Relaxed structures from a DFT study of gaseous TaO; name: tantalum monoxide

They can include metastable forms and fragments. An ion may have rearranged or come apart. Learned potentials proposed many of the starting structures.

The neutral form of TaO (1 O and 1 Ta atoms, doublet), relaxed in ωB97X-D3(BJ):
2
pbc="F F F"
Ta 0.688 -0.162 -0.456
O -0.688 0.162 0.456

The cation of TaO (1 O and 1 Ta atoms, charge +1, triplet), relaxed in ωB97X-D3(BJ):
2
pbc="F F F"
Ta 0.68 -0.182 -0.437
O -0.68 0.182 0.437

The anion of TaO (1 O and 1 Ta atoms, charge -1, triplet), relaxed in ωB97X-D3(BJ):
2
pbc="F F F"
Ta 0.688 -0.194 -0.488
O -0.688 0.194 0.488
